Relaxed structures from a DFT study of interstitial H in amorphous In-Ga oxide (In:Ga = 1:2)

They can include metastable forms and reference structures, such as a clean host or a free molecule. Learned potentials proposed many of the starting structures, and made any amorphous part.

A periodic cell (Ga48HIn24O108, charge -1), relaxed in r2SCAN:
181
Lattice="12.9683 0 0 0 12.9683 0 0 0 12.9683" pbc="T T T"
O 8.391 2.038 0.021
O 6.598 12.565 0.083
O 6.905 4.829 0.235
O 11.003 10.16 0.166
In 8.658 6.012 0.268
In 10.517 3.179 0.54
O 10.363 7.177 0.519
Ga 4.453 2.464 0.682
In 3.695 5.803 0.701
O 3.585 11.185 0.667
O 12.171 4.918 0.838
Ga 1.257 11.681 0.842
O 9.395 12.125 0.798
Ga 4.897 12.447 0.801
Ga 8.105 0.439 0.927
O 5.38 8.85 0.933
Ga 0.88 4.148 1.146
O 1.073 9.869 1.067
Ga 12.635 1.146 1.232
O 12.427 12.26 1.23
O 1.695 0.379 1.412
Ga 7.261 9.228 1.374
Ga 7.272 3.603 1.491
O 6.071 2.18 1.57
Ga 11.71 6.568 1.604
O 9.084 4.221 1.698
O 7.732 7.317 1.726
Ga 10.957 11.201 1.75
O 10.904 1.643 1.841
O 3.034 7.527 1.854
O 3.296 2.563 2.113
O 0.508 2.647 2.151
O 2.034 5.125 2.169
O 4.825 5.26 2.338
O 6.435 10.867 2.411
Ga 4.439 8.501 2.49
O 4.552 0.032 2.587
O 0.07 7.338 2.568
Ga 2.828 0.893 2.729
O 8.655 9.49 2.681
O 8.067 0.661 2.775
Ga 0.455 9.321 2.809
O 11.661 9.79 2.95
O 10.437 6.318 3.05
Ga 1.798 6.828 3.146
Ga 8.897 7.707 3.186
O 7.022 4.139 3.287
O 10.279 11.888 3.397
O 1.264 11.012 3.522
In 8.163 11.476 3.524
In 6.199 1.435 3.61
In 3.511 4.122 3.569
Ga 6.139 5.85 3.569
Ga 5.093 11.474 3.63
In 10.204 1.044 3.685
O 5.549 7.684 3.731
O 4.069 9.921 3.654
In 9.043 4.589 3.784
Ga 0.268 2.622 4.004
O 1.644 8.51 4.04
O 12.377 1.019 4.21
O 7.951 6.411 4.321
O 2.277 0.634 4.455
O 9.912 2.935 4.522
O 4.398 2.389 4.627
O 12.389 4.118 4.614
O 2.462 5.74 4.617
O 6.394 12.445 4.628
Ga 11.211 6.619 4.726
Ga 2.397 10.071 4.756
O 9.959 8.034 4.941
In 10.855 10.089 4.874
In 0.551 12.423 4.898
O 1.826 3.174 5.034
O 5.063 5.188 4.999
H 4.063 11.834 5.092
O 7.092 2.263 5.293
O 12.894 6.555 5.303
O 8.877 10.626 5.319
Ga 0.869 4.889 5.609
In 5.274 8.609 5.565
O 9.508 0.459 5.65
Ga 2.937 1.741 5.84
O 10.137 5.516 5.82
In 5.59 3.459 6.034
Ga 8.725 6.85 6.124
O 3.324 9.141 6.089
O 12.418 9.188 6.083
Ga 3.616 5.931 6.202
O 1.509 11.112 6.241
In 10.935 3.533 6.271
O 11.831 11.734 6.269
O 7.397 8.208 6.428
Ga 8.222 1.486 6.474
Ga 0.478 7.713 6.644
Ga 7.832 9.989 6.609
O 6.025 10.329 6.6
In 5.317 12.276 6.582
Ga 10.85 0.217 6.865
O 11.862 1.753 6.993
O 1.863 6.324 6.978
O 4.8 7.125 6.969
O 4.38 1.122 7.056
O 3.782 4.258 7.079
O 0.088 4.093 7.237
O 7.675 5.757 7.233
O 1.709 1.147 7.283
O 9.149 2.822 7.341
Ga 0.006 10.528 7.361
O 7.215 0.301 7.539
Ga 2.951 9.714 7.77
Ga 0.387 2.303 8.048
O 6.147 3.216 8.008
O 9.618 7.726 8.024
O 3.64 11.421 7.963
O 12.497 6.881 8.136
O 1.235 8.979 8.057
In 6.513 7.226 8.183
O 8.694 10.507 8.15
Ga 2.341 12.688 8.393
In 8.01 4.146 8.452
O 9.95 12.953 8.481
Ga 4.608 4.441 8.728
In 1.151 5.314 8.701
Ga 10.775 6.539 8.795
Ga 9.985 9.372 8.822
O 11.778 9.729 8.757
Ga 8.145 12.201 8.782
O 0.776 11.706 8.877
In 5.194 1.428 9.04
O 10.046 4.885 8.964
O 3.985 8.957 9.165
O 6.197 11.732 9.278
O 1.351 3.303 9.439
O 5.802 5.712 9.372
Ga 0.012 8.324 9.503
O 12.506 1.442 9.622
O 3.126 5.388 9.598
O 6.715 8.77 9.64
Ga 5.374 10.114 9.612
O 3.306 0.406 9.855
Ga 10.854 0.663 9.944
O 4.487 3.111 9.99
O 1.189 6.989 10.259
O 11.486 7.174 10.444
In 3.343 7.324 10.413
O 9.795 2.115 10.507
O 7.645 3.839 10.49
Ga 10.349 3.947 10.51
O 6.562 1.107 10.617
O 12.207 4.165 10.645
Ga 0.089 11.44 10.608
O 9.561 9.264 10.65
O 8.367 12.169 10.673
O 11.345 12.117 10.894
Ga 0.161 2.521 11.009
O 0.167 9.581 11.03
In 2.858 3.729 11.058
Ga 7.973 2.183 11.187
Ga 7.809 8.578 11.156
Ga 6.529 12.24 11.174
In 6.207 5.298 11.363
O 7.819 6.8 11.437
O 5.273 10.681 11.4
Ga 2.654 0.466 11.591
In 12.848 5.821 11.717
O 1.792 2.066 11.796
O 4.553 6.546 11.913
O 2.91 8.804 11.934
O 1.387 12.056 11.874
In 9.6 11.136 11.964
O 9.902 4.593 12.122
In 11.097 8.459 12.067
O 1.605 4.805 12.469
Ga 1.177 8.885 12.498
O 12.211 2.131 12.612
O 7.853 9.689 12.617
O 4.116 0.849 12.729
O 4.267 3.949 12.652
Ga 4.288 9.776 12.704
O 12.944 7.542 12.846

A periodic cell (Ga48HIn24O108, charge -1), relaxed in HSE06:
181
Lattice="12.9683 0 0 0 12.9683 0 0 0 12.9683" pbc="T T T"
O 8.291 2.065 0.043
O 6.579 12.567 0.067
O 6.893 4.83 0.23
O 10.985 10.159 0.164
In 8.655 6.01 0.29
O 10.374 7.163 0.508
In 10.585 3.252 0.578
O 3.595 11.189 0.642
Ga 4.418 2.469 0.717
In 3.74 5.804 0.727
Ga 1.231 11.695 0.82
O 9.398 12.156 0.757
Ga 4.878 12.468 0.779
Ga 8.086 0.436 0.918
O 12.167 4.928 0.864
O 5.395 8.859 0.949
Ga 0.881 4.161 1.144
O 1.066 9.885 1.052
Ga 12.624 1.159 1.229
O 12.41 12.276 1.21
O 1.679 0.368 1.436
Ga 7.293 3.561 1.441
Ga 7.288 9.23 1.377
O 6.033 2.186 1.597
Ga 11.712 6.58 1.614
O 9.091 4.232 1.691
O 7.752 7.325 1.728
Ga 10.952 11.211 1.739
O 10.899 1.671 1.837
O 3.071 7.517 1.87
O 0.495 2.662 2.145
O 3.276 2.54 2.154
O 2.046 5.131 2.154
O 4.812 5.24 2.373
O 6.471 10.849 2.426
O 0.091 7.352 2.543
Ga 4.469 8.495 2.507
O 4.546 0.011 2.578
Ga 2.826 0.861 2.746
O 8.674 9.478 2.695
O 8.058 0.656 2.762
Ga 0.471 9.328 2.802
O 11.685 9.825 2.964
O 10.444 6.325 3.056
Ga 1.812 6.828 3.138
O 7.035 4.129 3.248
Ga 8.896 7.697 3.199
O 10.26 11.9 3.367
O 1.284 11.003 3.52
In 8.172 11.472 3.533
In 6.205 1.438 3.612
In 3.497 4.103 3.583
Ga 6.133 5.811 3.592
Ga 5.117 11.469 3.613
In 10.201 1.045 3.665
O 4.098 9.919 3.666
In 9.026 4.581 3.765
O 5.552 7.657 3.753
Ga 0.267 2.611 3.997
O 1.657 8.51 4.03
O 12.379 1.008 4.199
O 7.956 6.39 4.326
O 2.266 0.614 4.469
O 9.903 2.936 4.493
O 4.383 2.372 4.647
O 12.383 4.097 4.622
O 2.453 5.722 4.618
O 6.394 12.454 4.613
Ga 11.199 6.596 4.742
Ga 2.407 10.066 4.758
In 10.86 10.064 4.872
In 0.541 12.401 4.872
O 1.82 3.16 5.022
O 5.061 5.146 5.016
O 9.957 8.015 4.952
H 4.072 11.839 5.104
O 7.072 2.258 5.302
O 12.886 6.545 5.304
O 8.9 10.619 5.315
O 9.525 0.477 5.636
Ga 0.862 4.879 5.601
In 5.28 8.615 5.564
Ga 2.923 1.722 5.843
O 10.132 5.496 5.826
In 5.555 3.419 6.063
Ga 8.724 6.835 6.129
O 3.34 9.154 6.094
O 12.414 9.181 6.083
In 10.921 3.51 6.239
Ga 3.62 5.924 6.202
O 1.497 11.108 6.222
O 11.834 11.735 6.258
O 7.408 8.203 6.438
Ga 8.217 1.471 6.463
Ga 0.469 7.706 6.646
Ga 7.851 9.98 6.601
O 6.051 10.334 6.552
In 5.317 12.27 6.572
Ga 10.859 0.221 6.855
O 4.814 7.123 6.945
O 11.863 1.765 6.988
O 1.873 6.346 6.971
O 4.387 1.112 7.072
O 3.781 4.273 7.106
O 0.117 4.102 7.23
O 1.721 1.172 7.31
O 9.139 2.819 7.319
O 7.691 5.763 7.265
Ga 0.011 10.528 7.349
O 7.228 0.266 7.513
Ga 2.957 9.709 7.776
O 6.138 3.224 8.025
O 9.646 7.721 8.029
O 1.236 8.986 8.05
O 3.628 11.42 7.952
Ga 0.384 2.326 8.052
O 12.506 6.874 8.144
O 8.712 10.497 8.141
In 6.508 7.219 8.173
In 8.018 4.131 8.441
Ga 2.344 12.689 8.392
O 9.953 12.963 8.468
In 1.178 5.332 8.681
O 11.787 9.729 8.749
Ga 4.607 4.454 8.752
Ga 10.785 6.53 8.807
Ga 9.998 9.364 8.821
Ga 8.149 12.188 8.77
O 0.776 11.719 8.869
O 10.033 4.889 8.992
In 5.162 1.445 9.055
O 3.99 8.949 9.173
O 6.21 11.696 9.276
O 5.785 5.737 9.384
O 1.318 3.346 9.454
Ga 0.018 8.334 9.498
O 12.479 1.483 9.621
O 3.123 5.399 9.617
O 6.727 8.743 9.643
Ga 5.393 10.085 9.628
O 3.31 0.397 9.856
Ga 10.841 0.678 9.936
O 4.461 3.119 9.999
O 1.199 7.002 10.251
O 11.497 7.194 10.443
In 3.349 7.323 10.434
O 9.768 2.111 10.523
O 7.631 3.845 10.473
Ga 10.323 3.945 10.532
O 6.562 1.095 10.587
Ga 0.087 11.448 10.592
O 12.171 4.183 10.685
O 9.574 9.268 10.651
O 8.369 12.155 10.659
O 11.347 12.128 10.875
Ga 0.144 2.552 11.01
O 0.184 9.597 11.019
In 2.844 3.743 11.071
Ga 7.944 2.198 11.194
Ga 7.827 8.585 11.157
Ga 6.536 12.229 11.157
In 6.25 5.348 11.357
O 5.292 10.658 11.402
O 7.84 6.815 11.464
Ga 2.644 0.479 11.582
In 12.863 5.845 11.693
O 1.779 2.068 11.763
O 4.557 6.53 11.922
O 2.921 8.794 11.95
In 9.613 11.147 11.949
O 1.376 12.073 11.865
O 9.861 4.572 12.141
In 11.094 8.457 12.075
O 1.557 4.787 12.45
Ga 1.181 8.899 12.486
O 12.214 2.154 12.621
O 7.869 9.687 12.618
O 4.088 0.87 12.736
O 4.201 3.945 12.693
Ga 4.303 9.771 12.712
O 12.947 7.556 12.823

A periodic cell (Ga48HIn24O108, charge -1), relaxed in r2SCAN:
181
Lattice="12.9683 0 0 0 12.9683 0 0 0 12.9683" pbc="T T T"
O 8.344 2.044 0.106
O 6.572 12.553 0.08
O 6.9 4.734 0.179
In 8.631 5.976 0.232
O 10.984 10.148 0.161
O 10.341 7.16 0.474
O 3.544 11.215 0.522
In 10.542 3.2 0.573
In 3.598 5.734 0.66
Ga 4.433 2.472 0.777
O 12.136 4.905 0.828
O 5.338 8.884 0.827
Ga 1.32 11.634 0.824
Ga 4.855 12.464 0.756
O 9.326 12.076 0.882
Ga 8.041 0.415 0.981
Ga 0.831 4.13 1.125
O 1.101 9.827 1.094
Ga 12.58 1.087 1.191
O 12.454 12.213 1.176
Ga 7.258 9.137 1.299
O 1.73 0.289 1.495
Ga 7.3 3.52 1.454
O 6.059 2.116 1.636
Ga 11.703 6.583 1.561
O 9.091 4.223 1.702
O 7.691 7.265 1.684
O 10.864 1.597 1.839
O 2.882 7.455 1.753
Ga 11.038 11.134 1.751
O 0.456 2.589 2.062
O 3.278 2.416 2.207
O 1.941 5.034 2.242
O 4.727 5.027 2.238
Ga 4.285 8.488 2.295
O 6.552 10.791 2.324
O 0.033 7.305 2.63
O 8.75 9.397 2.556
O 4.602 12.844 2.582
Ga 2.884 0.723 2.809
Ga 0.476 9.264 2.845
O 7.974 0.499 2.87
O 11.674 9.719 2.946
O 10.426 6.326 3.022
Ga 8.891 7.649 3.144
O 7.032 4.14 3.238
Ga 1.76 6.747 3.153
O 3.872 9.998 3.339
In 8.32 11.328 3.337
Ga 6.029 5.721 3.417
O 5.335 7.471 3.414
O 10.388 11.853 3.397
Ga 5.231 11.211 3.539
In 3.448 4.018 3.587
O 1.213 10.924 3.589
In 10.224 1.004 3.698
In 6.085 1.288 3.67
In 9.015 4.616 3.784
Ga 0.24 2.557 3.91
O 1.689 8.415 4.122
O 12.422 0.944 4.188
O 7.918 6.464 4.327
O 9.839 2.906 4.503
O 12.354 4.05 4.531
O 2.454 0.381 4.571
O 4.365 2.327 4.685
O 2.396 5.648 4.653
Ga 11.232 6.64 4.686
Ga 2.452 10.015 4.724
O 1.791 3.035 4.946
O 5.012 5.105 4.917
O 9.992 8.047 4.938
In 10.885 10.075 4.885
O 5.861 12.352 4.855
In 0.592 12.37 4.959
In 5.611 8.542 5.153
O 7.031 2.184 5.294
O 12.888 6.487 5.339
O 8.86 10.686 5.262
Ga 0.835 4.796 5.492
O 9.603 0.47 5.671
O 10.14 5.508 5.757
Ga 2.931 1.682 5.861
O 3.753 9.574 6.005
In 5.55 3.432 6.056
Ga 3.64 6 6.139
Ga 8.771 6.89 6.125
O 12.436 9.183 6.087
In 10.922 3.541 6.208
O 1.571 11.012 6.286
O 11.894 11.752 6.319
Ga 8.302 1.541 6.406
O 7.498 8.295 6.466
Ga 0.529 7.723 6.603
Ga 7.851 10.072 6.595
O 4.914 7.218 6.668
H 5.306 10.092 6.687
Ga 10.929 0.252 6.909
In 5.444 12.486 6.922
O 11.9 1.824 6.983
O 2.02 6.595 7.018
O 3.763 4.357 7.083
O 4.397 1.292 7.182
O 0.212 4.137 7.166
O 7.697 5.839 7.248
O 6.058 10.445 7.227
O 1.701 1.154 7.297
O 9.164 2.885 7.303
Ga 0.036 10.515 7.398
O 7.373 0.344 7.516
Ga 2.969 9.842 7.67
O 6.142 3.334 8.031
O 9.711 7.746 7.987
O 3.659 11.57 7.987
Ga 0.415 2.359 8.051
O 12.57 6.899 8.131
In 6.453 7.33 8.096
O 1.284 9.052 8.061
O 8.767 10.577 8.118
In 8.043 4.212 8.427
O 10.029 0.032 8.516
Ga 2.328 12.764 8.487
In 1.242 5.393 8.597
Ga 4.612 4.565 8.71
Ga 10.841 6.553 8.777
Ga 10.012 9.388 8.807
O 11.813 9.748 8.777
Ga 8.247 12.268 8.805
O 0.788 11.748 8.923
O 10.098 4.9 8.951
O 4.04 9.027 9.053
In 5.154 1.595 9.199
O 6.208 11.929 9.284
O 1.349 3.363 9.428
O 5.708 5.909 9.361
Ga 0.074 8.361 9.499
Ga 5.451 10.21 9.476
O 12.511 1.476 9.62
O 3.104 5.438 9.592
O 6.765 8.845 9.588
O 3.275 0.555 9.918
Ga 10.874 0.694 10.019
O 4.579 3.331 10.088
O 1.23 7.052 10.279
In 3.411 7.39 10.345
O 11.521 7.178 10.434
O 9.783 2.141 10.536
O 7.64 3.898 10.455
Ga 10.36 3.968 10.509
O 9.575 9.274 10.63
Ga 0.075 11.448 10.639
O 6.566 1.208 10.701
O 12.206 4.173 10.701
O 8.385 12.21 10.694
O 11.337 12.132 10.946
Ga 0.135 2.536 11.023
In 2.83 3.776 11.053
Ga 7.812 8.575 11.102
O 0.161 9.591 11.068
Ga 7.982 2.282 11.25
Ga 6.536 12.314 11.165
In 6.168 5.306 11.328
O 5.307 10.729 11.296
O 7.782 6.804 11.428
Ga 2.615 0.525 11.659
In 12.901 5.869 11.659
O 1.751 2.132 11.84
O 4.499 6.502 11.899
O 2.912 8.837 11.866
O 1.37 12.1 11.884
In 11.094 8.46 12.043
In 9.559 11.133 12.008
O 9.841 4.541 12.121
O 1.613 4.862 12.502
Ga 1.2 8.852 12.508
O 12.137 2.063 12.579
O 7.853 9.671 12.577
Ga 4.306 9.83 12.565
O 4.099 0.895 12.743
O 4.174 3.891 12.693
O 12.933 7.534 12.882

A periodic cell (Ga48HIn24O108, charge -1), relaxed in HSE06:
181
Lattice="12.9683 0 0 0 12.9683 0 0 0 12.9683" pbc="T T T"
O 8.296 2.033 0.093
O 6.532 12.55 0.082
O 6.894 4.762 0.193
O 10.965 10.141 0.155
In 8.633 5.978 0.252
O 10.357 7.141 0.454
O 3.518 11.244 0.494
In 10.56 3.216 0.593
In 3.574 5.713 0.644
Ga 4.419 2.479 0.807
O 12.124 4.91 0.841
O 5.334 8.901 0.843
Ga 1.346 11.648 0.802
Ga 4.83 12.474 0.827
O 9.292 12.073 0.881
Ga 8.001 0.413 0.969
Ga 0.81 4.132 1.14
O 1.098 9.842 1.075
O 12.451 12.211 1.131
Ga 12.59 1.083 1.186
Ga 7.274 9.151 1.304
O 1.675 0.301 1.517
Ga 7.291 3.528 1.455
Ga 11.704 6.585 1.562
O 6.048 2.155 1.672
O 9.088 4.216 1.705
O 7.718 7.292 1.691
O 2.898 7.423 1.749
Ga 11.077 11.128 1.744
O 10.861 1.593 1.826
O 0.412 2.603 2.08
O 3.206 2.447 2.188
O 4.648 4.953 2.22
O 1.889 5.04 2.27
Ga 4.274 8.486 2.305
O 6.59 10.768 2.349
O 8.81 9.393 2.544
O 0.036 7.324 2.607
O 4.569 12.954 2.572
Ga 2.875 0.735 2.801
Ga 0.498 9.273 2.832
O 7.957 0.478 2.859
O 10.436 6.344 3.034
O 11.705 9.75 2.962
O 7.041 4.23 3.215
Ga 1.754 6.75 3.15
Ga 8.906 7.664 3.158
O 3.896 10.013 3.306
In 8.394 11.335 3.255
Ga 5.911 5.665 3.377
O 5.303 7.408 3.407
O 10.422 11.877 3.376
In 3.377 3.988 3.598
O 1.238 10.916 3.575
In 10.207 1.025 3.678
In 6.017 1.14 3.664
In 8.999 4.671 3.769
Ga 0.213 2.545 3.921
Ga 5.536 10.72 3.89
O 1.705 8.421 4.091
O 12.385 0.945 4.22
O 7.983 6.523 4.383
O 9.785 2.934 4.455
O 2.367 0.424 4.553
O 12.319 4.03 4.563
O 4.301 2.3 4.703
O 2.38 5.646 4.668
Ga 11.242 6.641 4.702
Ga 2.503 10.014 4.689
O 1.754 3.045 4.94
O 4.971 5.052 4.909
In 10.896 10.075 4.887
In 0.57 12.341 4.911
O 5.796 12.281 4.883
O 10.046 8.066 4.967
In 5.712 8.436 5.155
O 8.863 10.69 5.224
O 6.958 2.111 5.257
O 12.903 6.494 5.337
Ga 0.815 4.784 5.482
O 9.61 0.515 5.657
O 10.165 5.512 5.776
Ga 2.885 1.669 5.857
In 5.504 3.375 6.044
O 3.741 9.533 6.011
Ga 3.641 5.997 6.133
O 12.459 9.201 6.082
In 10.856 3.514 6.162
Ga 8.816 6.91 6.154
O 1.567 11.043 6.261
O 11.885 11.767 6.31
Ga 8.253 1.524 6.378
O 7.534 8.308 6.5
O 4.981 7.172 6.643
Ga 0.539 7.736 6.601
Ga 7.873 10.088 6.579
H 5.325 10.066 6.658
Ga 10.932 0.279 6.894
In 5.435 12.457 6.938
O 11.877 1.873 7.003
O 2.066 6.669 7.027
O 3.759 4.379 7.101
O 4.403 1.26 7.202
O 0.292 4.163 7.177
O 6.069 10.422 7.197
O 1.714 1.201 7.335
O 9.099 2.894 7.255
O 7.755 5.871 7.301
Ga 0.057 10.537 7.383
O 7.372 0.307 7.5
Ga 2.982 9.831 7.66
O 6.135 3.347 8
O 9.758 7.746 7.987
O 3.649 11.562 7.978
Ga 0.414 2.408 8.062
O 12.597 6.904 8.132
In 6.48 7.321 8.108
O 1.29 9.084 8.065
O 8.79 10.577 8.104
In 8.035 4.209 8.428
O 10.025 0.051 8.503
Ga 2.334 12.77 8.483
In 1.301 5.427 8.571
Ga 4.628 4.572 8.712
Ga 10.869 6.542 8.78
Ga 10.031 9.388 8.807
O 11.825 9.757 8.762
Ga 8.25 12.257 8.805
O 0.784 11.777 8.916
O 10.096 4.903 8.977
O 4.053 9.013 9.056
In 5.135 1.594 9.196
O 6.217 11.885 9.278
O 5.733 5.902 9.366
O 1.319 3.424 9.463
Ga 0.084 8.382 9.489
Ga 5.462 10.182 9.493
O 12.496 1.523 9.621
O 3.127 5.46 9.607
O 6.778 8.824 9.594
O 3.291 0.539 9.916
Ga 10.872 0.712 10.002
O 4.546 3.315 10.055
O 1.248 7.074 10.27
O 7.605 3.89 10.443
O 11.543 7.198 10.425
In 3.414 7.401 10.366
O 9.769 2.147 10.528
Ga 10.352 3.974 10.533
O 9.585 9.272 10.627
Ga 0.078 11.471 10.632
O 6.574 1.185 10.655
O 8.372 12.181 10.693
O 12.184 4.197 10.762
O 11.336 12.15 10.928
Ga 0.13 2.562 11.032
In 2.831 3.78 11.052
Ga 7.831 8.579 11.108
O 0.174 9.615 11.053
Ga 7.967 2.282 11.242
Ga 6.521 12.3 11.167
In 6.19 5.343 11.341
O 5.314 10.709 11.299
O 7.796 6.814 11.45
In 12.941 5.893 11.639
Ga 2.634 0.536 11.657
O 1.754 2.135 11.807
O 4.498 6.498 11.904
O 2.921 8.844 11.876
O 1.374 12.123 11.869
In 11.098 8.457 12.042
In 9.559 11.142 12.014
O 9.788 4.502 12.14
O 1.611 4.864 12.519
Ga 1.2 8.876 12.49
O 12.149 2.086 12.594
O 7.862 9.67 12.576
Ga 4.305 9.848 12.586
O 4.165 3.879 12.682
O 4.09 0.903 12.762
O 12.941 7.549 12.853

A periodic cell (Ga48HIn24O108, charge -1), relaxed in r2SCAN:
181
Lattice="12.9683 0 0 0 12.9683 0 0 0 12.9683" pbc="T T T"
O 6.633 12.566 0.058
O 11.076 10.173 0.173
O 6.891 4.836 0.256
In 8.652 6.017 0.286
In 10.341 3.143 0.488
O 10.374 7.179 0.527
O 3.676 11.154 0.644
Ga 4.537 2.508 0.688
In 3.711 5.818 0.712
Ga 4.908 12.477 0.693
O 12.194 4.882 0.817
Ga 1.122 11.622 0.818
O 9.412 12.095 0.821
Ga 8.127 0.43 0.919
O 1.874 0.296 1.029
O 5.376 8.8 0.965
O 1.052 9.815 1.033
Ga 12.437 1.172 1.111
Ga 0.907 4.12 1.115
Ga 7.29 9.198 1.364
O 12.429 12.31 1.4
Ga 11.728 6.523 1.579
O 6.108 2.234 1.66
Ga 7.148 3.764 1.662
O 9.009 4.245 1.743
O 10.795 1.676 1.825
O 7.727 7.311 1.756
Ga 10.922 11.158 1.785
O 3.031 7.509 1.915
O 0.512 2.523 2.01
O 3.331 2.57 2.089
O 2.019 5.074 2.218
O 6.519 10.791 2.313
O 4.85 5.256 2.357
O 4.537 0.018 2.525
Ga 2.786 0.868 2.479
Ga 4.408 8.545 2.521
O 0.071 7.303 2.58
O 8.744 9.485 2.65
O 8.042 0.611 2.776
Ga 0.458 9.25 2.777
O 11.692 9.796 2.992
O 10.454 6.338 3.053
Ga 1.79 6.78 3.181
Ga 8.93 7.722 3.189
O 1.295 10.958 3.383
Ga 5.184 11.437 3.437
O 10.278 11.871 3.42
O 7 4.241 3.454
In 8.169 11.443 3.525
In 3.508 4.101 3.589
Ga 6.115 5.95 3.63
In 10.121 1.049 3.667
In 6.15 1.321 3.663
O 4.057 10.031 3.698
In 9.053 4.666 3.83
O 5.507 7.764 3.785
Ga 0.312 2.463 3.891
O 1.889 0.767 4.059
O 1.654 8.481 4.064
O 12.217 1.005 4.222
O 7.959 6.516 4.357
O 9.788 2.928 4.517
O 12.373 3.977 4.514
In 0.354 12.308 4.633
O 6.312 12.326 4.567
O 4.362 2.337 4.719
O 2.408 5.698 4.676
Ga 11.243 6.621 4.732
Ga 2.345 10.065 4.754
O 1.823 3.121 4.918
In 10.835 10.077 4.909
O 4.997 5.23 4.993
O 10.017 8.041 4.979
O 12.92 6.473 5.321
O 8.848 10.612 5.32
O 7.006 2.154 5.351
Ga 0.835 4.755 5.47
Ga 2.817 1.522 5.566
In 5.292 8.735 5.619
O 9.589 0.478 5.651
O 3.763 12.79 5.73
O 10.153 5.495 5.782
In 5.601 3.534 6.003
O 12.512 9.19 6.04
H 3.048 12.188 6.041
O 3.344 9.289 6.129
O 1.493 11.236 6.074
In 10.937 3.479 6.187
Ga 3.605 5.994 6.235
Ga 8.764 6.936 6.161
O 11.82 11.696 6.226
Ga 8.276 1.479 6.457
O 7.405 8.301 6.466
Ga 0.538 7.71 6.607
Ga 7.785 10.104 6.657
O 5.981 10.46 6.676
Ga 10.945 0.243 6.849
O 4.848 7.18 6.923
O 11.964 1.787 6.977
O 3.764 4.333 7.109
O 2.01 6.607 7.083
O 0.253 4.121 7.17
O 7.709 5.79 7.207
In 5.377 12.423 7.196
O 1.902 1.212 7.31
O 9.177 2.831 7.317
Ga 0.046 10.554 7.328
O 7.469 0.17 7.492
Ga 2.992 9.685 7.871
Ga 0.503 2.342 8.022
O 6.14 3.323 7.962
O 9.675 7.693 7.98
O 12.548 6.883 8.11
O 1.242 9.087 8.08
In 6.526 7.229 8.165
O 8.781 10.493 8.152
O 3.504 11.422 8.187
In 8.033 4.16 8.421
O 10.112 12.937 8.484
In 1.267 5.361 8.624
Ga 2.255 12.738 8.599
Ga 4.652 4.458 8.728
O 11.796 9.716 8.725
Ga 10.835 6.514 8.772
Ga 10.022 9.327 8.811
O 0.653 11.764 8.832
Ga 8.345 12.193 8.802
O 10.062 4.886 8.949
In 5.029 1.414 9.136
O 4.089 8.888 9.171
O 6.313 11.612 9.267
O 5.793 5.769 9.394
O 1.363 3.351 9.458
Ga 0.037 8.326 9.468
O 12.579 1.45 9.598
O 3.155 5.38 9.632
O 6.819 8.721 9.641
Ga 5.478 10.025 9.658
Ga 10.924 0.701 9.969
O 3.026 0.505 10.099
O 4.561 3.18 10.061
O 1.229 7.017 10.246
O 9.8 2.137 10.43
O 11.515 7.164 10.423
In 3.395 7.297 10.433
O 7.657 3.83 10.465
Ga 10.332 3.966 10.507
O 6.558 1.086 10.619
Ga 0.026 11.404 10.572
O 12.19 4.179 10.667
O 9.613 9.245 10.652
O 8.435 12.192 10.683
O 11.328 12.131 10.925
Ga 0.129 2.552 10.995
O 0.144 9.553 11.01
Ga 7.976 2.151 11.133
In 2.867 3.722 11.076
Ga 6.585 12.232 11.133
Ga 7.877 8.533 11.162
In 6.21 5.262 11.363
O 7.844 6.764 11.45
O 5.362 10.633 11.413
In 12.909 5.831 11.676
Ga 2.459 0.517 11.896
O 4.604 6.572 11.949
O 2.938 8.802 11.92
O 1.246 11.994 11.88
O 1.683 2.206 11.957
In 9.632 11.122 11.978
O 9.868 4.617 12.116
In 11.13 8.448 12.068
Ga 1.196 8.864 12.445
O 12.005 2.029 12.477
O 1.681 4.897 12.5
O 7.91 9.647 12.62
O 4.164 0.933 12.706
O 4.296 3.981 12.663
Ga 4.344 9.739 12.695
O 12.964 7.526 12.845
O 8.462 1.96 12.911
